Relaxed structures from a DFT study of these cases:
- MoO2Cl2 adsorbed on a full inhibitor layer of benzotriazole (bound by benzotriazole + OH* → C6H4N3* + H2O; 3.6 per nm²) on amorphous Al2O3 with 7.2 OH per nm²
- the reaction O-H* + MoO2Cl2 → O-MoO2Cl* + HCl at a full inhibitor layer of benzotriazole (bound by benzotriazole + OH* → C6H4N3* + H2O; 3.6 per nm²) on amorphous Al2O3 with 7.2 OH per nm²
- the reaction [C6H4N3]* + MoO2Cl2 → Cl* + [C6H4N3]MoO2Cl at a full inhibitor layer of benzotriazole (bound by benzotriazole + OH* → C6H4N3* + H2O; 3.6 per nm²) on amorphous Al2O3 with 7.2 OH per nm²
- MoO2Cl2 adsorbed on a full inhibitor layer of benzotriazole (bound by benzotriazole + OH* → C6H4N3* + H2O; 3.6 per nm²), less one molecule per cell, on amorphous Al2O3 with 7.2 OH per nm²
- the reaction O-H* + MoO2Cl2 → O-MoO2Cl* + HCl at a full inhibitor layer of benzotriazole (bound by benzotriazole + OH* → C6H4N3* + H2O; 3.6 per nm²), less one molecule per cell, on amorphous Al2O3 with 7.2 OH per nm²
- the reaction [C6H4N3]* + MoO2Cl2 → Cl* + [C6H4N3]MoO2Cl at a full inhibitor layer of benzotriazole (bound by benzotriazole + OH* → C6H4N3* + H2O; 3.6 per nm²), less one molecule per cell, on amorphous Al2O3 with 7.2 OH per nm²

They can include metastable forms and reference structures, such as a clean host or a free molecule. Learned potentials proposed many of the starting structures, and made any amorphous part.

A slab (Al36C24Cl2H26MoN12O59), relaxed in r2SCAN+rVV10 with the first 52 atoms held:
160
Lattice="10.3634 0 0 -0.0736 10.699 0 0 0 30" pbc="T T F"
H 0.559 4.656 6
H 9.607 0.713 6.199
H 5.632 10.403 6.731
O 0.467 5.129 6.829
O 9.748 10.666 6.761
H 9.216 6.821 7.071
O 5.081 10.394 7.52
H 5.85 3.325 7.611
H 1.074 0.032 7.696
O 8.667 6.339 7.703
O 9.895 2.857 7.856
O 7.309 9.059 7.923
O 7.394 1.112 8.008
O 5.21 2.731 8.013
O 2.407 3.369 8.13
Al 9.449 4.684 8.081
Al 1.776 5.05 8.104
O 2.843 6.349 8.106
Al 8.641 10.293 8.097
O 1.708 0.529 8.281
Al 1.059 2.227 8.485
Al 5.694 1.061 8.626
O 7.882 4.029 8.639
O 9.609 8.793 8.656
Al 8.473 2.212 8.85
Al 5.698 9.097 8.78
Al 8.071 7.672 8.858
O 3.776 9.044 9.201
Al 3.864 3.176 9.336
O 0.419 4.942 9.326
O 9.387 0.712 9.424
Al 3.141 7.388 9.432
O 4.031 1.361 9.509
O 6.329 7.542 9.528
Al 2.936 10.63 9.5
O 5.972 10.427 9.972
Al 6.879 4.149 10.114
O 0.801 2.328 10.245
O 5.134 4.168 10.174
Al 10.305 8.272 10.16
O 1.593 7.613 10.329
O 9.011 7.104 10.36
O 7.605 2.534 10.503
O 2.728 4.054 10.619
Al 0.226 0.58 10.739
O 4.096 6.629 10.674
Al 0.954 4.024 10.781
O 1.936 10.629 10.955
O 7.274 5.504 11.122
Al 5.875 6.843 11.183
O 9.971 9.604 11.252
Al 4.009 4.947 11.604
Al 8.885 5.941 11.69
Al 5.914 10.139 11.671
O 10.078 4.589 11.942
Al 8.043 1.796 12.077
Al 1.979 7.281 12.095
O 9.773 1.331 12.193
O 6.36 8.421 12.171
O 7.097 0.416 12.516
O 2.475 5.644 12.568
O 5.232 5.961 12.616
O 4.415 10.51 12.616
O 0.262 7.475 12.681
Al 2.53 10.398 12.689
O 4.494 3.568 12.782
Al 10.072 9.175 12.912
O 2.73 8.547 13.085
O 7.588 3.067 13.179
O 2.321 1.432 13.318
O 8.655 6 13.489
O 0.86 10.27 13.553
Al 0.387 1.265 13.702
Al 3.517 2.551 13.818
Al 6.002 3.302 13.784
Al 9.79 4.414 13.786
Al 7.057 8.495 13.821
O 8.8 8.736 14.043
Al 5.167 0.12 14.259
O 0.198 2.912 14.28
Al 2.313 5.342 14.305
Al 5.152 6.129 14.321
O 5.063 1.861 14.494
O 0.623 5.564 14.545
Al 10.005 7.07 14.469
O 6.514 7.139 14.788
O 6.538 9.914 14.802
O 2.817 3.768 14.898
O 6.073 4.703 14.887
O 3.51 6.57 14.85
O 9.308 0.928 14.989
Al 2.799 8.295 14.964
Al 7.664 5.636 15.056
O 3.771 9.905 15.133
O 0.981 8.105 15.184
O 8.754 4.252 15.288
Al 8.015 10.543 15.593
Al 9.371 2.638 15.679
H 2.206 3.257 15.659
O 8.885 6.739 15.927
H 0.628 8.698 15.914
H 3.845 10.014 16.14
H 8.563 7.533 16.372
N 7.156 1.173 16.702
N 1.618 2.461 16.678
N 7.81 2.342 16.782
H 1.394 5.743 16.874
N 2.982 8.19 16.927
N 8.696 9.496 17.02
N 0.323 2.475 17.084
N 10.066 9.364 17.12
N 6.032 1.159 17.371
N 2.41 1.868 17.511
C 7.059 3.154 17.557
N 3.614 9.187 17.58
H 8.163 5.024 17.747
C 1.816 6.116 17.8
C 5.929 2.396 17.937
C 2.582 7.286 17.863
C 7.254 4.478 17.976
C 8.179 9.099 18.227
H 6.017 9.382 18.163
C 0.306 1.839 18.295
N 0.051 8.894 18.268
C 1.639 1.458 18.557
C 6.245 5.028 18.739
C 6.877 9.055 18.731
C 4.945 2.962 18.762
N 3.663 8.986 18.864
H 0.915 4.594 18.991
C 1.527 5.488 18.995
C 9.283 8.701 19.004
H 8.62 1.824 19.051
H 4.094 2.388 19.084
C 5.106 4.281 19.12
H 6.335 6.056 19.076
C 3.025 7.801 19.099
C 9.652 1.553 19.215
C 2.002 0.791 19.734
H 4.349 4.763 19.727
H 3.019 0.461 19.896
C 6.739 8.601 20.029
C 1.98 5.996 20.232
C 2.732 7.152 20.303
C 9.128 8.222 20.308
C 10.025 0.908 20.376
H 5.742 8.568 20.452
C 0.996 0.532 20.637
O 8.973 4.599 20.693
C 7.843 8.186 20.805
H 9.989 7.904 20.882
O 7.249 2.528 20.958
H 9.258 0.66 21.101
H 1.716 5.465 21.14
H 3.063 7.561 21.251
H 1.223 0.01 21.559
Mo 7.921 3.841 21.756
H 7.668 7.835 21.815
Cl 6.29 5.247 22.422
Cl 9.078 3.11 23.546

A slab (Al36C24Cl2H26MoN12O59), relaxed in r2SCAN+rVV10 with the first 52 atoms held:
160
Lattice="10.3634 0 0 -0.0736 10.699 0 0 0 30" pbc="T T F"
H 0.559 4.656 6
H 9.607 0.713 6.199
H 5.632 10.403 6.731
O 0.467 5.129 6.829
O 9.748 10.666 6.761
H 9.216 6.821 7.071
O 5.081 10.394 7.52
H 5.85 3.325 7.611
H 1.074 0.032 7.696
O 8.667 6.339 7.703
O 9.895 2.857 7.856
O 7.309 9.059 7.923
O 7.394 1.112 8.008
O 5.21 2.731 8.013
O 2.407 3.369 8.13
Al 9.449 4.684 8.081
Al 1.776 5.05 8.104
O 2.843 6.349 8.106
Al 8.641 10.293 8.097
O 1.708 0.529 8.281
Al 1.059 2.227 8.485
Al 5.694 1.061 8.626
O 7.882 4.029 8.639
O 9.609 8.793 8.656
Al 8.473 2.212 8.85
Al 5.698 9.097 8.78
Al 8.071 7.672 8.858
O 3.776 9.044 9.201
Al 3.864 3.176 9.336
O 0.419 4.942 9.326
O 9.387 0.712 9.424
Al 3.141 7.388 9.432
O 4.031 1.361 9.509
O 6.329 7.542 9.528
Al 2.936 10.63 9.5
O 5.972 10.427 9.972
Al 6.879 4.149 10.114
O 0.801 2.328 10.245
O 5.134 4.168 10.174
Al 10.305 8.272 10.16
O 1.593 7.613 10.329
O 9.011 7.104 10.36
O 7.605 2.534 10.503
O 2.728 4.054 10.619
Al 0.226 0.58 10.739
O 4.096 6.629 10.674
Al 0.954 4.024 10.781
O 1.936 10.629 10.955
O 7.274 5.504 11.122
Al 5.875 6.843 11.183
O 9.971 9.604 11.252
Al 4.009 4.947 11.604
Al 8.885 5.941 11.691
Al 5.914 10.139 11.67
O 10.078 4.589 11.942
Al 8.042 1.798 12.078
Al 1.979 7.281 12.095
O 9.772 1.331 12.193
O 6.363 8.421 12.169
O 7.091 0.422 12.519
O 2.475 5.644 12.568
O 5.232 5.963 12.618
O 4.415 10.511 12.611
O 0.261 7.476 12.684
Al 2.533 10.399 12.69
O 4.494 3.57 12.783
Al 10.071 9.176 12.912
O 2.73 8.547 13.083
O 7.59 3.073 13.177
O 2.321 1.435 13.315
O 8.656 6.001 13.491
O 0.863 10.27 13.551
Al 0.389 1.264 13.702
Al 3.517 2.552 13.818
Al 6.003 3.304 13.784
Al 9.79 4.412 13.786
Al 7.057 8.493 13.821
O 8.798 8.744 14.044
Al 5.172 0.123 14.251
O 0.201 2.913 14.28
Al 2.315 5.344 14.304
Al 5.152 6.13 14.323
O 5.064 1.864 14.491
O 0.625 5.563 14.546
Al 10.008 7.069 14.472
O 6.516 7.138 14.789
O 6.536 9.912 14.8
O 2.818 3.77 14.899
O 6.074 4.704 14.89
O 3.51 6.573 14.851
O 9.315 0.926 14.987
Al 2.799 8.301 14.962
Al 7.665 5.635 15.056
O 3.764 9.918 15.119
O 0.981 8.106 15.186
O 8.755 4.249 15.288
Al 8.021 10.537 15.584
Al 9.379 2.636 15.68
H 2.206 3.263 15.66
O 8.886 6.739 15.929
H 0.628 8.691 15.924
H 3.827 10.04 16.125
H 8.565 7.532 16.375
N 7.155 1.171 16.683
N 1.615 2.472 16.687
N 7.823 2.331 16.78
H 1.475 5.714 16.884
N 2.986 8.211 16.921
N 8.695 9.496 17.018
N 0.319 2.485 17.094
N 10.063 9.355 17.13
N 6.027 1.167 17.345
N 2.407 1.884 17.522
C 7.081 3.144 17.559
N 3.595 9.226 17.568
H 8.219 4.99 17.77
C 1.892 6.103 17.805
C 5.937 2.4 17.923
C 2.615 7.3 17.861
C 7.304 4.456 18.002
H 6.006 9.403 18.137
C 8.165 9.11 18.223
C 0.303 1.853 18.308
N 0.036 8.891 18.284
C 1.638 1.476 18.57
C 6.858 9.074 18.715
C 4.961 2.973 18.752
C 6.311 5.008 18.783
N 3.655 9.031 18.851
H 1.086 4.532 18.998
C 1.648 5.46 19.003
C 9.26 8.711 19.013
H 8.62 1.839 19.076
H 4.096 2.412 19.061
C 5.155 4.277 19.146
H 6.422 6.023 19.15
C 3.051 7.83 19.093
C 9.654 1.567 19.236
C 2.008 0.818 19.748
H 4.416 4.761 19.771
H 3.028 0.496 19.909
C 6.705 8.623 20.012
C 2.098 5.981 20.235
C 2.801 7.168 20.3
C 9.09 8.242 20.318
C 10.035 0.927 20.397
H 5.704 8.592 20.425
C 1.007 0.556 20.655
C 7.799 8.205 20.802
H 9.944 7.927 20.905
H 9.275 0.685 21.131
Cl 9.239 4.718 21.116
H 1.885 5.433 21.145
H 3.136 7.581 21.244
H 1.24 0.04 21.578
Cl 6.669 2.026 21.575
H 7.609 7.851 21.808
O 6.194 5.213 22.065
Mo 7.401 4.056 22.224
O 7.772 3.983 23.856

A slab (Al36C24Cl2H26MoN12O59), relaxed in r2SCAN+rVV10 with the first 52 atoms held:
160
Lattice="10.3634 0 0 -0.0736 10.699 0 0 0 30" pbc="T T F"
H 0.559 4.656 6
H 9.607 0.713 6.199
H 5.632 10.403 6.731
O 0.467 5.129 6.829
O 9.748 10.666 6.761
H 9.216 6.821 7.071
O 5.081 10.394 7.52
H 5.85 3.325 7.611
H 1.074 0.032 7.696
O 8.667 6.339 7.703
O 9.895 2.857 7.856
O 7.309 9.059 7.923
O 7.394 1.112 8.008
O 5.21 2.731 8.013
O 2.407 3.369 8.13
Al 9.449 4.684 8.081
Al 1.776 5.05 8.104
O 2.843 6.349 8.106
Al 8.641 10.293 8.097
O 1.708 0.529 8.281
Al 1.059 2.227 8.485
Al 5.694 1.061 8.626
O 7.882 4.029 8.639
O 9.609 8.793 8.656
Al 8.473 2.212 8.85
Al 5.698 9.097 8.78
Al 8.071 7.672 8.858
O 3.776 9.044 9.201
Al 3.864 3.176 9.336
O 0.419 4.942 9.326
O 9.387 0.712 9.424
Al 3.141 7.388 9.432
O 4.031 1.361 9.509
O 6.329 7.542 9.528
Al 2.936 10.63 9.5
O 5.972 10.427 9.972
Al 6.879 4.149 10.114
O 0.801 2.328 10.245
O 5.134 4.168 10.174
Al 10.305 8.272 10.16
O 1.593 7.613 10.329
O 9.011 7.104 10.36
O 7.605 2.534 10.503
O 2.728 4.054 10.619
Al 0.226 0.58 10.739
O 4.096 6.629 10.674
Al 0.954 4.024 10.781
O 1.936 10.629 10.955
O 7.274 5.504 11.122
Al 5.875 6.843 11.183
O 9.971 9.604 11.252
Al 4.009 4.947 11.604
Al 8.886 5.94 11.691
Al 5.907 10.137 11.667
O 10.079 4.586 11.942
Al 8.032 1.8 12.082
Al 1.983 7.279 12.091
O 9.761 1.325 12.196
O 6.364 8.426 12.175
O 7.053 0.441 12.537
O 2.478 5.645 12.568
O 5.233 5.964 12.618
O 4.407 10.511 12.599
O 0.267 7.468 12.676
Al 2.53 10.401 12.689
O 4.493 3.572 12.78
Al 10.079 9.167 12.91
O 2.727 8.549 13.08
O 7.59 3.079 13.177
O 2.317 1.436 13.315
O 8.656 5.992 13.491
O 0.858 10.27 13.555
Al 0.381 1.263 13.704
Al 3.516 2.551 13.814
Al 6.002 3.31 13.781
Al 9.787 4.41 13.788
Al 7.065 8.496 13.829
O 8.81 8.709 14.03
Al 5.192 0.132 14.226
O 0.2 2.91 14.284
Al 2.313 5.35 14.304
Al 5.153 6.134 14.323
O 5.066 1.868 14.486
O 0.622 5.562 14.546
Al 10.002 7.07 14.466
O 6.516 7.141 14.792
O 6.548 9.919 14.81
O 2.82 3.774 14.895
O 6.072 4.706 14.892
O 3.511 6.576 14.851
O 9.3 0.932 15.001
Al 2.804 8.306 14.956
Al 7.666 5.634 15.06
O 3.783 9.918 15.104
O 0.983 8.104 15.182
O 8.755 4.249 15.294
H 2.217 3.273 15.65
Al 7.996 10.573 15.628
Al 9.384 2.64 15.693
O 8.886 6.739 15.931
H 0.629 8.687 15.917
H 3.849 10.044 16.107
H 8.561 7.533 16.372
N 7.139 1.209 16.716
N 1.623 2.468 16.689
N 7.835 2.352 16.812
H 1.467 5.732 16.879
N 2.991 8.221 16.916
N 8.681 9.514 17.038
N 0.329 2.474 17.099
N 10.049 9.352 17.136
N 6.001 1.238 17.362
N 2.42 1.885 17.523
C 7.103 3.189 17.574
N 3.608 9.232 17.563
H 8.287 5.007 17.783
C 1.887 6.118 17.8
C 5.933 2.48 17.924
C 2.616 7.312 17.856
C 7.354 4.501 18.005
C 8.157 9.135 18.249
H 6.003 9.472 18.189
C 0.318 1.844 18.315
N 0.025 8.88 18.285
C 1.656 1.476 18.574
C 4.953 3.094 18.719
C 6.361 5.091 18.757
N 3.668 9.036 18.845
C 6.856 9.128 18.756
H 4.06 2.566 19.009
H 1.075 4.55 18.993
C 1.641 5.476 18.998
C 9.253 8.717 19.026
H 8.638 1.814 19.087
C 5.175 4.397 19.1
H 6.493 6.106 19.115
C 3.056 7.838 19.088
C 9.673 1.552 19.245
H 4.434 4.911 19.699
C 2.035 0.823 19.753
H 3.059 0.513 19.911
C 6.708 8.68 20.056
C 2.093 5.995 20.23
C 2.802 7.179 20.295
C 9.089 8.25 20.332
C 10.062 0.916 20.407
H 5.712 8.668 20.48
C 1.037 0.556 20.663
C 7.803 8.239 20.832
H 9.944 7.92 20.91
H 9.305 0.668 21.142
Cl 9.256 4.712 21.113
H 1.876 5.449 21.141
H 3.14 7.589 21.239
Cl 6.669 2.018 21.477
H 1.276 0.046 21.588
H 7.618 7.887 21.84
O 6.211 5.189 22.064
Mo 7.411 4.022 22.19
O 7.778 3.895 23.821

A slab (Al36C24H26N12O57), relaxed in r2SCAN+rVV10 with the first 52 atoms held:
155
Lattice="10.3634 0 0 -0.0736 10.699 0 0 0 30" pbc="T T F"
H 0.559 4.656 6
H 9.607 0.713 6.199
H 5.632 10.403 6.731
O 0.467 5.129 6.829
O 9.748 10.666 6.761
H 9.216 6.821 7.071
O 5.081 10.394 7.52
H 5.85 3.325 7.611
H 1.074 0.032 7.696
O 8.667 6.339 7.703
O 9.895 2.857 7.856
O 7.309 9.059 7.923
O 7.394 1.112 8.008
O 5.21 2.731 8.013
O 2.407 3.369 8.13
Al 9.449 4.684 8.081
Al 1.776 5.05 8.104
O 2.843 6.349 8.106
Al 8.641 10.293 8.097
O 1.708 0.529 8.281
Al 1.059 2.227 8.485
Al 5.694 1.061 8.626
O 7.882 4.029 8.639
O 9.609 8.793 8.656
Al 8.473 2.212 8.85
Al 5.698 9.097 8.78
Al 8.071 7.672 8.858
O 3.776 9.044 9.201
Al 3.864 3.176 9.336
O 0.419 4.942 9.326
O 9.387 0.712 9.424
Al 3.141 7.388 9.432
O 4.031 1.361 9.509
O 6.329 7.542 9.528
Al 2.936 10.63 9.5
O 5.972 10.427 9.972
Al 6.879 4.149 10.114
O 0.801 2.328 10.245
O 5.134 4.168 10.174
Al 10.305 8.272 10.16
O 1.593 7.613 10.329
O 9.011 7.104 10.36
O 7.605 2.534 10.503
O 2.728 4.054 10.619
Al 0.226 0.58 10.739
O 4.096 6.629 10.674
Al 0.954 4.024 10.781
O 1.936 10.629 10.955
O 7.274 5.504 11.122
Al 5.875 6.843 11.183
O 9.971 9.604 11.252
Al 4.009 4.947 11.604
Al 8.883 5.932 11.687
Al 5.927 10.143 11.657
O 10.093 4.597 11.956
Al 8.045 1.803 12.079
Al 1.982 7.296 12.101
O 6.372 8.414 12.132
O 9.776 1.338 12.188
O 7.096 0.424 12.529
O 4.425 10.535 12.543
O 2.486 5.671 12.586
O 5.232 5.976 12.629
O 0.263 7.518 12.739
Al 2.559 10.423 12.705
O 4.501 3.57 12.769
Al 10.064 9.213 12.921
O 2.746 8.554 13.07
O 7.588 3.057 13.198
O 2.318 1.479 13.305
O 8.682 6.028 13.488
O 0.883 10.28 13.549
Al 0.425 1.282 13.679
Al 5.99 3.304 13.783
Al 9.836 4.429 13.808
Al 7.015 8.463 13.783
Al 3.483 2.625 13.864
O 8.74 8.896 14.064
Al 5.17 0.163 14.183
O 0.206 2.911 14.305
Al 2.356 5.362 14.333
Al 5.146 6.124 14.339
O 5.048 1.885 14.497
Al 10.069 7.058 14.503
O 0.657 5.567 14.575
O 6.45 9.852 14.735
O 6.53 7.121 14.781
O 9.339 0.896 14.926
O 2.853 3.834 14.937
O 6.083 4.704 14.896
O 3.527 6.641 14.9
Al 2.821 8.366 14.944
O 3.632 10.073 14.948
Al 7.676 5.635 15.027
O 1.005 8.128 15.235
O 8.758 4.253 15.29
Al 8.072 10.393 15.36
Al 9.289 2.589 15.603
O 8.899 6.745 15.903
H 3.5 10.368 15.919
H 0.655 8.699 15.975
H 1.88 3.363 16.056
H 8.564 7.529 16.353
N 7.17 1.01 16.488
N 7.723 2.218 16.663
N 3.063 8.551 16.922
N 8.623 9.419 16.923
N 1.443 2.993 16.976
N 0.203 2.495 17.092
N 6.12 0.807 17.233
N 9.975 9.352 17.165
H 2.781 5.694 17.385
N 3.15 9.833 17.365
C 6.981 2.853 17.602
H 5.848 8.952 17.682
C 5.969 1.939 17.973
N 2.182 2.91 18.035
H 7.9 4.798 17.957
C 2.913 7.773 18.027
C 7.998 8.913 18.034
C 7.109 4.103 18.219
C 2.757 6.395 18.21
N 10.228 8.84 18.324
C 0.142 2.026 18.37
C 6.654 8.679 18.352
H 8.559 1.078 18.663
N 3.083 9.929 18.655
C 9.035 8.547 18.918
C 5.059 2.23 18.994
C 1.398 2.307 18.96
C 9.51 1.35 19.093
C 2.92 8.659 19.128
C 6.196 4.38 19.215
H 4.301 1.504 19.261
C 2.581 5.956 19.507
C 5.196 3.457 19.602
C 6.408 8.098 19.581
H 2.448 4.896 19.682
H 6.249 5.334 19.724
H 5.382 7.9 19.868
C 8.77 7.962 20.16
C 1.683 1.96 20.288
C 9.812 1.008 20.39
H 4.52 3.745 20.397
C 2.748 8.2 20.436
C 7.445 7.751 20.475
C 2.572 6.842 20.606
H 2.646 2.178 20.728
H 9.582 7.684 20.821
H 9.072 0.47 20.97
C 0.693 1.315 20.987
H 2.743 8.891 21.27
H 7.185 7.297 21.424
H 2.426 6.438 21.602
H 0.867 1.018 22.013

A slab (Al36C24Cl2H26MoN12O59), relaxed in r2SCAN+rVV10 with the first 52 atoms held:
160
Lattice="10.3634 0 0 -0.0736 10.699 0 0 0 30" pbc="T T F"
H 0.559 4.656 6
H 9.607 0.713 6.199
H 5.632 10.403 6.731
O 0.467 5.129 6.829
O 9.748 10.666 6.761
H 9.216 6.821 7.071
O 5.081 10.394 7.52
H 5.85 3.325 7.611
H 1.074 0.032 7.696
O 8.667 6.339 7.703
O 9.895 2.857 7.856
O 7.309 9.059 7.923
O 7.394 1.112 8.008
O 5.21 2.731 8.013
O 2.407 3.369 8.13
Al 9.449 4.684 8.081
Al 1.776 5.05 8.104
O 2.843 6.349 8.106
Al 8.641 10.293 8.097
O 1.708 0.529 8.281
Al 1.059 2.227 8.485
Al 5.694 1.061 8.626
O 7.882 4.029 8.639
O 9.609 8.793 8.656
Al 8.473 2.212 8.85
Al 5.698 9.097 8.78
Al 8.071 7.672 8.858
O 3.776 9.044 9.201
Al 3.864 3.176 9.336
O 0.419 4.942 9.326
O 9.387 0.712 9.424
Al 3.141 7.388 9.432
O 4.031 1.361 9.509
O 6.329 7.542 9.528
Al 2.936 10.63 9.5
O 5.972 10.427 9.972
Al 6.879 4.149 10.114
O 0.801 2.328 10.245
O 5.134 4.168 10.174
Al 10.305 8.272 10.16
O 1.593 7.613 10.329
O 9.011 7.104 10.36
O 7.605 2.534 10.503
O 2.728 4.054 10.619
Al 0.226 0.58 10.739
O 4.096 6.629 10.674
Al 0.954 4.024 10.781
O 1.936 10.629 10.955
O 7.274 5.504 11.122
Al 5.875 6.843 11.183
O 9.971 9.604 11.252
Al 4.009 4.947 11.604
Al 8.878 5.942 11.709
Al 5.96 10.133 11.666
O 10.058 4.57 11.949
Al 8.066 1.801 12.06
Al 1.964 7.27 12.087
O 6.383 8.396 12.147
O 9.799 1.354 12.196
O 7.164 0.397 12.528
O 4.439 10.504 12.536
O 2.487 5.662 12.588
O 5.231 5.987 12.64
O 4.512 3.569 12.724
O 0.215 7.483 12.699
Al 2.559 10.401 12.699
Al 10.052 9.197 12.92
O 7.594 3.085 13.128
O 2.726 8.525 13.052
O 2.325 1.463 13.284
O 8.643 6.009 13.542
O 0.879 10.262 13.541
Al 0.445 1.272 13.687
Al 6 3.294 13.735
Al 3.488 2.628 13.804
Al 9.774 4.315 13.786
Al 6.993 8.414 13.813
O 8.707 8.91 14.057
Al 5.107 0.151 14.197
Al 2.339 5.348 14.34
O 5.037 1.878 14.417
O 0.272 2.887 14.363
Al 5.156 6.094 14.352
Al 10.041 6.977 14.449
O 0.621 5.491 14.476
O 6.389 9.835 14.714
O 6.551 7.081 14.85
O 9.389 0.892 14.945
O 2.909 3.836 14.908
O 6.073 4.659 14.884
O 3.528 6.634 14.906
Al 2.794 8.331 14.919
O 3.533 10.082 14.894
Al 7.675 5.56 15.132
O 0.972 8.09 15.154
Al 8.018 10.466 15.208
O 8.689 4.085 15.256
Al 9.463 2.534 15.771
H 3.216 10.441 15.781
H 0.563 8.634 15.873
O 9.054 6.605 16.015
H 2.084 3.373 16.065
N 7.163 1.176 16.324
N 8.401 9.451 16.84
N 6.003 1.022 16.899
N 2.989 8.613 16.914
N 7.99 2.005 17
N 1.67 2.992 17.002
O 1.281 5.982 17.024
N 9.63 8.995 17.007
N 0.574 2.22 17.079
N 2.637 9.893 17.229
O 9.545 4.439 17.562
Mo 10.073 6.046 17.601
H 5.588 9.647 17.592
H 3.737 5.91 17.68
H 6.269 6.962 17.832
Cl 6.692 5.734 17.878
C 6.046 1.748 18.043
C 7.668 9.115 17.95
C 7.314 2.372 18.124
N 2.32 3.162 18.109
C 3.069 7.94 18.096
N 9.761 8.352 18.153
C 6.315 9.254 18.287
C 0.531 1.831 18.384
C 3.468 6.64 18.432
N 2.468 10.069 18.504
H 9.219 0.468 18.609
C 8.566 8.479 18.826
H 4.162 1.298 19.013
C 1.62 2.455 19.031
C 10.045 0.97 19.088
C 5.114 1.81 19.088
C 2.707 8.867 19.099
C 7.688 3.077 19.28
H 8.657 3.541 19.384
C 5.965 8.899 19.575
C 3.482 6.316 19.773
Cl 0.046 5.918 19.916
H 4.94 9.016 19.889
H 3.79 5.316 20.059
C 8.203 8.149 20.137
C 5.501 2.502 20.211
C 6.767 3.124 20.301
C 10.306 0.789 20.425
C 1.856 2.288 20.4
C 6.898 8.392 20.496
C 2.688 8.513 20.454
C 3.09 7.233 20.772
H 8.918 7.724 20.822
H 2.67 2.806 20.888
H 9.67 0.122 20.995
C 1.005 1.451 21.081
H 4.838 2.555 21.065
H 7.029 3.647 21.213
H 2.388 9.231 21.207
H 6.565 8.163 21.501
H 3.094 6.912 21.808
H 1.147 1.289 22.143

A slab (Al36C24ClH25MoN12O59), relaxed in r2SCAN+rVV10 with the first 52 atoms held:
158
Lattice="10.3634 0 0 -0.0736 10.699 0 0 0 30" pbc="T T F"
H 0.559 4.656 6
H 9.607 0.713 6.199
H 5.632 10.403 6.731
O 0.467 5.129 6.829
O 9.748 10.666 6.761
H 9.216 6.821 7.071
O 5.081 10.394 7.52
H 5.85 3.325 7.611
H 1.074 0.032 7.696
O 8.667 6.339 7.703
O 9.895 2.857 7.856
O 7.309 9.059 7.923
O 7.394 1.112 8.008
O 5.21 2.731 8.013
O 2.407 3.369 8.13
Al 9.449 4.684 8.081
Al 1.776 5.05 8.104
O 2.843 6.349 8.106
Al 8.641 10.293 8.097
O 1.708 0.529 8.281
Al 1.059 2.227 8.485
Al 5.694 1.061 8.626
O 7.882 4.029 8.639
O 9.609 8.793 8.656
Al 8.473 2.212 8.85
Al 5.698 9.097 8.78
Al 8.071 7.672 8.858
O 3.776 9.044 9.201
Al 3.864 3.176 9.336
O 0.419 4.942 9.326
O 9.387 0.712 9.424
Al 3.141 7.388 9.432
O 4.031 1.361 9.509
O 6.329 7.542 9.528
Al 2.936 10.63 9.5
O 5.972 10.427 9.972
Al 6.879 4.149 10.114
O 0.801 2.328 10.245
O 5.134 4.168 10.174
Al 10.305 8.272 10.16
O 1.593 7.613 10.329
O 9.011 7.104 10.36
O 7.605 2.534 10.503
O 2.728 4.054 10.619
Al 0.226 0.58 10.739
O 4.096 6.629 10.674
Al 0.954 4.024 10.781
O 1.936 10.629 10.955
O 7.274 5.504 11.122
Al 5.875 6.843 11.183
O 9.971 9.604 11.252
Al 4.009 4.947 11.604
Al 8.88 5.937 11.697
Al 5.953 10.135 11.669
O 10.058 4.566 11.945
Al 8.059 1.799 12.062
Al 1.966 7.273 12.091
O 6.377 8.396 12.144
O 9.795 1.355 12.196
O 7.172 0.386 12.522
O 4.436 10.507 12.549
O 2.491 5.663 12.59
O 5.238 5.981 12.642
O 4.499 3.578 12.74
O 0.22 7.494 12.699
Al 2.556 10.402 12.701
Al 10.045 9.202 12.919
O 7.57 3.075 13.133
O 2.729 8.527 13.059
O 2.318 1.463 13.283
O 8.649 6.018 13.517
O 0.875 10.26 13.546
Al 0.44 1.268 13.687
Al 3.472 2.631 13.816
Al 5.984 3.297 13.751
Al 9.802 4.32 13.78
Al 6.993 8.419 13.807
O 8.707 8.905 14.061
Al 5.095 0.152 14.215
Al 2.343 5.348 14.347
O 5.022 1.882 14.424
O 0.268 2.88 14.363
Al 5.16 6.098 14.354
Al 10.038 6.99 14.445
O 0.625 5.506 14.454
O 6.381 9.832 14.71
O 6.562 7.077 14.836
O 9.373 0.888 14.948
O 2.891 3.831 14.925
O 6.082 4.667 14.909
O 3.533 6.632 14.902
Al 2.798 8.327 14.925
O 3.519 10.088 14.911
Al 7.697 5.568 15.068
O 8.703 4.1 15.235
O 0.973 8.088 15.168
Al 8.003 10.462 15.226
Al 9.425 2.536 15.75
H 3.202 10.435 15.797
H 0.566 8.65 15.87
O 9.041 6.599 16
H 2.03 3.372 16.106
N 7.13 1.173 16.307
N 5.963 1.006 16.862
N 3.006 8.575 16.906
N 8.368 9.442 16.86
N 7.917 2.053 16.964
N 1.609 2.992 17.032
O 1.303 5.877 16.96
N 9.589 8.967 17.001
N 0.488 2.254 17.093
N 2.593 9.828 17.255
O 9.428 4.53 17.615
H 3.906 5.895 17.584
Mo 10.12 6.073 17.586
H 5.58 9.726 17.669
C 5.958 1.775 17.977
C 7.628 9.069 17.959
C 7.202 2.448 18.057
N 2.254 3.131 18.144
C 3.132 7.873 18.065
N 9.71 8.271 18.118
C 6.299 9.278 18.336
C 0.426 1.847 18.392
C 3.604 6.587 18.36
N 2.427 9.959 18.537
H 9.077 0.524 18.589
C 8.513 8.369 18.798
H 4.08 1.273 18.934
C 5.006 1.832 19.003
C 9.91 1.001 19.078
C 1.529 2.432 19.052
C 2.733 8.753 19.097
C 7.522 3.208 19.195
H 8.476 3.694 19.313
C 5.959 8.908 19.617
C 3.648 6.228 19.69
H 4.004 5.236 19.947
Cl 0.238 5.956 19.874
H 4.955 9.091 19.964
C 5.341 2.58 20.106
C 8.15 7.981 20.094
C 6.577 3.258 20.193
C 10.158 0.795 20.415
C 1.746 2.244 20.422
C 2.753 8.363 20.442
C 6.869 8.289 20.49
C 3.224 7.098 20.719
H 8.851 7.487 20.746
H 4.664 2.631 20.949
H 2.565 2.738 20.925
H 9.502 0.136 20.971
C 0.868 1.422 21.087
H 6.803 3.817 21.094
H 2.425 9.043 21.219
H 6.542 8.034 21.491
H 3.257 6.75 21.745
H 0.997 1.244 22.147
